Relaxed structures from a DFT study of SiH3(NiPr2) adsorbed on fluorinated α-Al2O3(0001), with 15.3 bridging F per nm²

They can include metastable forms and reference structures, such as a clean host or a free molecule. Learned potentials proposed many of the starting structures, and made any amorphous part.

A slab (Al42C6F42H17NO42Si), relaxed in r2SCAN+rVV10 with the first 28 atoms held:
151
Lattice="12.5758 0 0 -6.2879 10.891 0 0 0 27" pbc="T T F"
F 10.91 0.639 5
F 1.387 1.123 5.001
F 3.873 1.349 5.001
F 6.419 2.195 5.001
F 9.472 2.679 5
F -0.618 2.905 5
F 1.928 3.751 5
F 4.981 4.235 5
F 7.466 4.461 5
F -2.563 5.307 5
F 0.489 5.791 5
F 2.975 6.017 5
F 5.521 6.863 5
F -4.002 7.347 5
F -1.516 7.573 5
F 1.03 8.419 5.001
F 4.082 8.903 5
F 6.568 9.129 5
F -3.462 9.975 5
F -0.409 10.459 5
F 2.077 10.684 5
Al 5.391 1.038 5.824
Al 0.899 2.593 5.824
Al 8.984 4.149 5.824
Al 4.492 5.705 5.824
Al 0.001 7.261 5.824
Al -4.49 8.817 5.824
Al 3.594 10.373 5.824
Al 2.696 0.519 6.153
Al 10.78 2.075 6.152
Al 6.289 3.631 6.152
Al 1.797 5.186 6.152
Al -2.693 6.742 6.152
Al 5.391 8.299 6.152
Al 0.899 9.854 6.153
O 4.28 0.076 7.066
O 6.778 0.556 7.066
O 9.605 0.924 7.066
O -0.212 1.632 7.066
O 2.287 2.112 7.066
O 5.114 2.48 7.065
O 7.873 3.188 7.065
O 10.372 3.668 7.066
O 0.622 4.036 7.066
O 3.381 4.744 7.065
O 5.88 5.224 7.065
O 8.707 5.592 7.065
O -1.109 6.3 7.066
O 1.389 6.78 7.066
O 4.215 7.148 7.066
O 6.975 7.856 7.065
O -3.103 8.336 7.066
O -0.276 8.703 7.066
O 2.483 9.412 7.066
O 4.982 9.892 7.066
O -4.768 10.259 7.066
Al 0.001 0 7.882
Al 8.085 1.556 7.881
Al 3.594 3.112 7.88
Al -0.897 4.668 7.882
Al 7.187 6.224 7.879
Al 2.696 7.78 7.881
Al -1.795 9.335 7.881
Al 5.39 1.036 8.425
Al 0.899 2.594 8.426
Al 8.985 4.149 8.425
Al 4.492 5.706 8.425
Al 0.001 7.261 8.426
Al -4.491 8.817 8.426
Al 3.594 10.373 8.426
O 8.362 0.113 9.243
O 11.188 0.482 9.243
O 1.112 0.961 9.241
O 3.869 1.668 9.24
O 6.698 2.037 9.239
O 9.197 2.518 9.243
O -0.621 3.224 9.243
O 2.206 3.595 9.242
O 4.705 4.072 9.238
O 7.464 4.78 9.238
O -2.284 5.15 9.241
O 0.215 5.629 9.242
O 2.972 6.336 9.242
O 5.799 6.707 9.24
O 8.299 7.185 9.241
O -1.519 7.892 9.242
O 1.307 8.262 9.242
O 3.807 8.741 9.241
O 6.565 9.448 9.242
O -3.184 9.817 9.242
O -0.684 10.296 9.242
Al 2.695 0.518 10.162
Al 10.78 2.075 10.165
Al 6.289 3.628 10.15
Al 1.799 5.187 10.165
Al -2.693 6.742 10.162
Al 5.39 8.298 10.163
Al 0.899 9.854 10.163
Al 0.001 0 10.477
Al 8.086 1.558 10.478
Al 3.592 3.111 10.475
Al -0.896 4.668 10.478
Al 7.188 6.224 10.474
Al 2.695 7.78 10.477
Al -1.796 9.335 10.478
F 7.054 0.403 11.309
F 9.599 1.244 11.313
F -0.485 1.468 11.311
F 2.562 1.956 11.307
F 5.111 2.79 11.299
F 7.596 3.028 11.309
F -1.926 3.514 11.311
F 0.62 4.354 11.311
F 3.114 4.58 11.312
F 6.149 5.066 11.297
F 8.703 5.905 11.304
F -1.382 6.137 11.31
F 1.669 6.624 11.312
F 4.21 7.466 11.308
F 6.701 7.689 11.313
F -2.826 8.18 11.31
F -0.281 9.023 11.311
F 2.21 9.249 11.31
F 5.261 9.735 11.312
F -4.772 10.577 11.31
F -2.281 10.805 11.312
H 4.839 5.828 13.391
H 5.654 3.875 13.523
H 7.446 5.073 13.529
H 6.299 1.5 13.643
H 3.878 2.121 13.646
H 7.742 6.701 14.147
H 5.328 7.372 14.079
H 3.347 3.674 14.327
C 5.028 6.352 14.329
C 7.469 5.683 14.435
C 6.469 2.169 14.49
H 7.501 2.526 14.452
C 4.041 2.841 14.452
C 5.485 3.337 14.458
H 4.094 6.39 14.892
H 8.254 5.286 15.082
C 6.116 5.658 15.149
H 6.348 1.578 15.402
H 3.802 2.342 15.394
N 5.715 4.301 15.545
H 6.227 6.225 16.081
Si 5.948 3.817 17.175
H 5.11 2.627 17.466
H 7.351 3.456 17.541
H 5.55 4.949 18.05

A slab (Al42C6F42H17NO42Si), relaxed in r2SCAN+rVV10 with the first 28 atoms held:
151
Lattice="12.5758 0 0 -6.2879 10.891 0 0 0 27" pbc="T T F"
F 10.91 0.639 5
F 1.387 1.123 5.001
F 3.873 1.349 5.001
F 6.419 2.195 5.001
F 9.472 2.679 5
F -0.618 2.905 5
F 1.928 3.751 5
F 4.981 4.235 5
F 7.466 4.461 5
F -2.563 5.307 5
F 0.489 5.791 5
F 2.975 6.017 5
F 5.521 6.863 5
F -4.002 7.347 5
F -1.516 7.573 5
F 1.03 8.419 5.001
F 4.082 8.903 5
F 6.568 9.129 5
F -3.462 9.975 5
F -0.409 10.459 5
F 2.077 10.684 5
Al 5.391 1.038 5.824
Al 0.899 2.593 5.824
Al 8.984 4.149 5.824
Al 4.492 5.705 5.824
Al 0.001 7.261 5.824
Al -4.49 8.817 5.824
Al 3.594 10.373 5.824
Al 2.696 0.519 6.153
Al 10.78 2.075 6.152
Al 6.289 3.631 6.153
Al 1.797 5.186 6.152
Al -2.694 6.742 6.152
Al 5.391 8.298 6.151
Al 0.899 9.854 6.152
O 4.28 0.076 7.066
O 6.778 0.556 7.066
O 9.605 0.924 7.066
O -0.212 1.632 7.066
O 2.287 2.112 7.066
O 5.113 2.48 7.066
O 7.873 3.188 7.066
O 10.372 3.668 7.066
O 0.622 4.036 7.066
O 3.381 4.744 7.066
O 5.88 5.224 7.065
O 8.707 5.591 7.065
O -1.11 6.3 7.066
O 1.388 6.779 7.066
O 4.215 7.147 7.065
O 6.975 7.856 7.065
O -3.102 8.336 7.066
O -0.276 8.703 7.066
O 2.483 9.412 7.066
O 4.982 9.892 7.065
O -4.767 10.259 7.066
Al 0.001 0 7.88
Al 8.085 1.556 7.882
Al 3.594 3.112 7.882
Al -0.897 4.668 7.882
Al 7.187 6.223 7.879
Al 2.695 7.78 7.88
Al -1.795 9.336 7.882
Al 5.39 1.038 8.426
Al 0.899 2.593 8.427
Al 8.985 4.149 8.426
Al 4.492 5.704 8.425
Al 0.001 7.261 8.426
Al -4.489 8.817 8.425
Al 3.593 10.374 8.425
O 8.361 0.113 9.242
O 11.188 0.482 9.242
O 1.113 0.961 9.243
O 3.87 1.669 9.243
O 6.697 2.038 9.242
O 9.197 2.517 9.243
O -0.621 3.224 9.243
O 2.206 3.594 9.242
O 4.705 4.073 9.242
O 7.464 4.78 9.24
O -2.285 5.15 9.242
O 0.215 5.629 9.242
O 2.972 6.336 9.242
O 5.8 6.706 9.239
O 8.3 7.184 9.241
O -1.519 7.892 9.242
O 1.307 8.262 9.242
O 3.807 8.741 9.239
O 6.566 9.448 9.239
O -3.184 9.818 9.242
O -0.684 10.297 9.242
Al 2.696 0.519 10.165
Al 10.78 2.074 10.164
Al 6.288 3.63 10.162
Al 1.797 5.186 10.164
Al -2.693 6.742 10.163
Al 5.391 8.299 10.152
Al 0.898 9.855 10.163
Al 0.002 0 10.476
Al 8.085 1.556 10.478
Al 3.594 3.112 10.478
Al -0.897 4.667 10.478
Al 7.19 6.222 10.474
Al 2.694 7.78 10.475
Al -1.796 9.335 10.478
F 7.056 0.402 11.311
F 9.599 1.241 11.312
F -0.486 1.465 11.313
F 2.565 1.956 11.312
F 5.109 2.8 11.312
F 7.599 3.025 11.312
F -1.926 3.512 11.311
F 0.618 4.355 11.311
F 3.108 4.581 11.31
F 6.157 5.07 11.305
F 8.703 5.908 11.308
F -1.383 6.136 11.31
F 1.67 6.625 11.313
F 4.212 7.466 11.304
F 6.704 7.696 11.303
F -2.826 8.18 11.311
F -0.281 9.022 11.31
F 2.211 9.25 11.307
F 5.258 9.734 11.305
F -4.773 10.575 11.311
F -2.282 10.803 11.312
H 4.529 5.921 13.278
H 5.454 7.867 13.526
H 3.719 9.625 13.54
H 7.142 6.589 13.581
H 6.143 10.233 13.836
H 4.905 4.34 13.953
H 7.338 4.928 14.141
C 4.64 5.368 14.212
H 3.089 8.098 14.189
C 3.801 8.909 14.36
C 7.094 5.944 14.46
C 5.226 8.369 14.469
H 7.255 9.109 14.641
C 6.237 9.5 14.642
H 3.673 5.358 14.719
C 5.71 5.995 15.106
H 7.857 6.283 15.162
H 3.508 9.426 15.278
N 5.365 7.359 15.53
H 6.076 10.022 15.588
H 5.761 5.397 16.024
Si 4.75 7.59 17.115
H 3.321 7.196 17.308
H 4.854 9.024 17.485
H 5.556 6.762 18.047

A slab (Al42C6F42H17NO42Si), relaxed in r2SCAN+rVV10 with the first 28 atoms held:
151
Lattice="12.5758 0 0 -6.2879 10.891 0 0 0 27" pbc="T T F"
F 10.91 0.639 5
F 1.387 1.123 5.001
F 3.873 1.349 5.001
F 6.419 2.195 5.001
F 9.472 2.679 5
F -0.618 2.905 5
F 1.928 3.751 5
F 4.981 4.235 5
F 7.466 4.461 5
F -2.563 5.307 5
F 0.489 5.791 5
F 2.975 6.017 5
F 5.521 6.863 5
F -4.002 7.347 5
F -1.516 7.573 5
F 1.03 8.419 5.001
F 4.082 8.903 5
F 6.568 9.129 5
F -3.462 9.975 5
F -0.409 10.459 5
F 2.077 10.684 5
Al 5.391 1.038 5.824
Al 0.899 2.593 5.824
Al 8.984 4.149 5.824
Al 4.492 5.705 5.824
Al 0.001 7.261 5.824
Al -4.49 8.817 5.824
Al 3.594 10.373 5.824
Al 2.696 0.519 6.153
Al 10.78 2.075 6.153
Al 6.289 3.631 6.153
Al 1.797 5.186 6.152
Al -2.694 6.742 6.152
Al 5.391 8.299 6.152
Al 0.899 9.854 6.153
O 4.28 0.076 7.067
O 6.779 0.556 7.066
O 9.605 0.924 7.066
O -0.212 1.632 7.066
O 2.287 2.112 7.066
O 5.114 2.48 7.066
O 7.873 3.188 7.066
O 10.371 3.668 7.066
O 0.622 4.036 7.066
O 3.382 4.744 7.066
O 5.88 5.224 7.066
O 8.707 5.591 7.065
O -1.11 6.3 7.066
O 1.389 6.78 7.066
O 4.215 7.148 7.066
O 6.975 7.856 7.066
O -3.102 8.336 7.066
O -0.276 8.704 7.066
O 2.483 9.412 7.066
O 4.982 9.892 7.066
O -4.767 10.259 7.066
Al 0.001 0 7.882
Al 8.085 1.556 7.881
Al 3.594 3.112 7.881
Al -0.897 4.668 7.882
Al 7.187 6.224 7.88
Al 2.696 7.78 7.881
Al -1.795 9.335 7.882
Al 5.39 1.037 8.426
Al 0.899 2.593 8.426
Al 8.985 4.149 8.426
Al 4.492 5.705 8.425
Al 0.001 7.262 8.426
Al -4.49 8.817 8.426
Al 3.594 10.373 8.426
O 8.362 0.113 9.243
O 11.188 0.482 9.243
O 1.112 0.961 9.242
O 3.87 1.669 9.242
O 6.697 2.038 9.242
O 9.197 2.517 9.242
O -0.621 3.224 9.243
O 2.206 3.595 9.242
O 4.706 4.074 9.243
O 7.464 4.781 9.242
O -2.285 5.15 9.243
O 0.213 5.628 9.241
O 2.972 6.336 9.241
O 5.8 6.706 9.241
O 8.301 7.184 9.24
O -1.519 7.893 9.243
O 1.308 8.263 9.242
O 3.807 8.741 9.242
O 6.565 9.449 9.241
O -3.183 9.818 9.243
O -0.684 10.297 9.243
Al 2.695 0.518 10.163
Al 10.781 2.075 10.165
Al 6.29 3.631 10.16
Al 1.796 5.187 10.16
Al -2.693 6.743 10.164
Al 5.392 8.299 10.161
Al 0.899 9.854 10.165
Al 0.001 0 10.478
Al 8.086 1.556 10.477
Al 3.592 3.111 10.476
Al -0.897 4.667 10.478
Al 7.19 6.225 10.474
Al 2.696 7.779 10.477
Al -1.795 9.336 10.479
F 7.057 0.403 11.313
F 9.6 1.243 11.312
F -0.485 1.468 11.312
F 2.561 1.957 11.307
F 5.109 2.799 11.309
F 7.6 3.027 11.309
F -1.926 3.513 11.312
F 0.619 4.354 11.31
F 3.109 4.582 11.31
F 6.158 5.07 11.311
F 8.702 5.91 11.312
F -1.382 6.136 11.311
F 1.66 6.625 11.304
F 4.213 7.462 11.306
F 6.707 7.697 11.303
F -2.824 8.181 11.311
F -0.281 9.023 11.312
F 2.211 9.248 11.313
F 5.26 9.735 11.312
F -4.772 10.577 11.31
F -2.281 10.806 11.312
H 3.119 6.078 13.42
H 4.722 4.664 13.521
H 5.756 6.535 13.473
H 3.835 2.33 13.665
H 6.299 2.766 13.695
H 2.921 7.704 14.075
H 5.401 8.126 14.14
H 2.7 3.529 14.32
C 3.08 6.657 14.344
C 5.573 7.079 14.402
C 3.677 3.062 14.46
C 6.165 3.466 14.522
C 4.783 4.115 14.465
H 6.953 4.22 14.47
H 2.224 6.312 14.925
H 6.473 7.018 15.016
C 4.371 6.494 15.144
H 3.659 2.521 15.409
H 6.293 2.903 15.451
N 4.583 5.096 15.543
H 4.251 7.061 16.075
Si 4.984 4.762 17.179
H 4.717 3.333 17.479
H 6.407 5.022 17.555
H 4.142 5.629 18.041

A slab (Al42C6F42H17NO42Si), relaxed in r2SCAN+rVV10 with the first 28 atoms held:
151
Lattice="12.5758 0 0 -6.2879 10.891 0 0 0 27" pbc="T T F"
F 10.91 0.639 5
F 1.387 1.123 5.001
F 3.873 1.349 5.001
F 6.419 2.195 5.001
F 9.472 2.679 5
F -0.618 2.905 5
F 1.928 3.751 5
F 4.981 4.235 5
F 7.466 4.461 5
F -2.563 5.307 5
F 0.489 5.791 5
F 2.975 6.017 5
F 5.521 6.863 5
F -4.002 7.347 5
F -1.516 7.573 5
F 1.03 8.419 5.001
F 4.082 8.903 5
F 6.568 9.129 5
F -3.462 9.975 5
F -0.409 10.459 5
F 2.077 10.684 5
Al 5.391 1.038 5.824
Al 0.899 2.593 5.824
Al 8.984 4.149 5.824
Al 4.492 5.705 5.824
Al 0.001 7.261 5.824
Al -4.49 8.817 5.824
Al 3.594 10.373 5.824
Al 2.696 0.519 6.153
Al 10.78 2.074 6.152
Al 6.289 3.631 6.153
Al 1.797 5.186 6.152
Al -2.694 6.742 6.152
Al 5.39 8.298 6.152
Al 0.899 9.854 6.153
O 4.28 0.076 7.066
O 6.778 0.556 7.066
O 9.605 0.924 7.066
O -0.212 1.632 7.066
O 2.287 2.112 7.067
O 5.113 2.48 7.067
O 7.873 3.188 7.066
O 10.371 3.667 7.065
O 0.622 4.035 7.066
O 3.381 4.744 7.066
O 5.88 5.224 7.066
O 8.706 5.591 7.065
O -1.11 6.299 7.065
O 1.389 6.779 7.066
O 4.215 7.147 7.066
O 6.974 7.856 7.065
O -3.103 8.336 7.065
O -0.276 8.704 7.065
O 2.484 9.412 7.066
O 4.982 9.891 7.066
O -4.768 10.259 7.066
Al 0.001 0 7.882
Al 8.085 1.556 7.881
Al 3.594 3.112 7.882
Al -0.897 4.667 7.88
Al 7.187 6.224 7.88
Al 2.696 7.779 7.882
Al -1.795 9.335 7.88
Al 5.39 1.038 8.426
Al 0.899 2.593 8.427
Al 8.982 4.148 8.425
Al 4.492 5.705 8.426
Al 0.003 7.261 8.425
Al -4.491 8.818 8.425
Al 3.594 10.372 8.426
O 8.362 0.112 9.242
O 11.188 0.482 9.242
O 1.112 0.961 9.243
O 3.87 1.668 9.243
O 6.697 2.038 9.243
O 9.197 2.516 9.241
O -0.621 3.224 9.242
O 2.206 3.594 9.243
O 4.706 4.073 9.243
O 7.463 4.78 9.242
O -2.285 5.15 9.239
O 0.215 5.628 9.242
O 2.972 6.336 9.243
O 5.799 6.706 9.242
O 8.298 7.184 9.238
O -1.519 7.893 9.238
O 1.308 8.261 9.241
O 3.808 8.74 9.242
O 6.565 9.448 9.243
O -3.184 9.818 9.242
O -0.684 10.297 9.242
Al 2.696 0.518 10.165
Al 10.779 2.074 10.162
Al 6.289 3.63 10.165
Al 1.798 5.186 10.165
Al -2.694 6.742 10.151
Al 5.391 8.298 10.164
Al 0.9 9.853 10.163
Al 0.001 0 10.479
Al 8.085 1.555 10.477
Al 3.594 3.112 10.478
Al -0.897 4.668 10.475
Al 7.186 6.222 10.475
Al 2.696 7.779 10.478
Al -1.794 9.337 10.476
F 7.056 0.4 11.311
F 9.6 1.244 11.311
F -0.486 1.47 11.311
F 2.566 1.956 11.312
F 5.109 2.798 11.312
F 7.6 3.024 11.311
F -1.932 3.516 11.307
F 0.616 4.354 11.312
F 3.108 4.58 11.312
F 6.16 5.068 11.312
F 8.704 5.909 11.305
F -1.382 6.141 11.305
F 1.666 6.625 11.312
F 4.211 7.465 11.311
F 6.703 7.691 11.31
F -2.828 8.178 11.299
F -0.28 9.018 11.306
F 2.21 9.248 11.311
F 5.26 9.736 11.312
F -4.772 10.578 11.313
F -2.282 10.801 11.314
H -4.158 7.879 13.432
H -2.68 6.323 13.526
H -1.445 8.051 13.532
H 8.819 4.103 13.557
H -1.254 4.291 13.688
H -4.18 9.506 14.101
H -1.683 9.672 14.188
H 7.787 5.331 14.316
C 8.727 4.783 14.408
C -4.136 8.447 14.364
C -1.339 5.002 14.513
H -0.497 5.695 14.467
C -2.669 5.751 14.456
C -1.609 8.614 14.452
H 7.549 8.192 14.939
H -0.732 8.479 15.088
C -2.875 8.141 15.17
H 8.68 4.183 15.319
H -1.255 4.427 15.44
N -2.807 6.723 15.551
H -2.948 8.703 16.108
Si -2.482 6.325 17.188
H 9.706 4.916 17.445
H -1.053 6.462 17.606
H -3.274 7.238 18.05
